Relaxed point defects in NbSbGe (I4/mmm)

Each is one defect in a periodic cell, named by the atoms that it adds and removes. Nearby atoms may have rearranged, and its site needn't be the most stable one. Unless it was free, the lattice is the bulk crystal's, which may come from another functional.

One interstitial H atom (Ge16HNb16Sb16), relaxed in r2SCAN with the lattice free:
49
Lattice="0 0 -16.3843 -7.5318 0 16.3843 0 7.5318 16.3843" pbc="T T T"
Nb -1.887 1.888 -6.21
Sb -1.878 1.879 -3.229
Ge -3.763 1.877 -0.038
Ge -1.877 3.763 -0.038
Nb -3.763 3.763 1.978
Sb -5.647 1.879 3.153
Sb -1.878 1.879 3.153
Sb -1.878 5.648 3.153
Sb -3.763 3.763 4.96
Nb -5.639 1.888 6.133
Nb -1.887 1.888 6.133
Nb -1.887 5.639 6.133
Ge -7.529 1.937 8.154
Ge -3.763 1.921 8.154
Ge -5.606 3.763 8.154
Ge -1.92 3.763 8.154
Ge -3.763 5.606 8.154
Ge -1.937 7.529 8.154
Nb -5.639 1.888 10.175
Nb -5.639 5.639 10.175
Nb -1.887 5.639 10.175
Sb -7.529 3.763 11.339
Sb -3.763 3.763 11.348
Sb -3.763 7.529 11.339
Sb -5.647 1.879 13.155
Sb -5.647 5.648 13.155
Sb -1.878 5.648 13.155
Nb -7.529 3.763 14.324
Nb -3.763 3.763 14.329
Nb -3.763 7.529 14.324
Ge -7.529 1.88 16.346
Ge -5.649 3.763 16.346
Ge -7.529 5.646 16.346
Ge -3.763 5.649 16.346
Ge -5.646 7.529 16.346
Ge -1.88 7.529 16.346
Nb -7.529 3.763 18.369
Nb -7.529 7.529 18.37
Nb -3.763 7.529 18.369
Sb -5.647 5.648 19.537
Sb -7.529 3.763 21.353
Sb -7.529 7.529 21.366
Sb -3.763 7.529 21.353
Nb -5.639 5.639 22.518
Ge -7.529 5.59 24.538
H -7.529 7.529 24.538
Ge -5.589 7.529 24.538
Sb -7.529 7.529 27.71
Nb -7.529 7.529 30.706
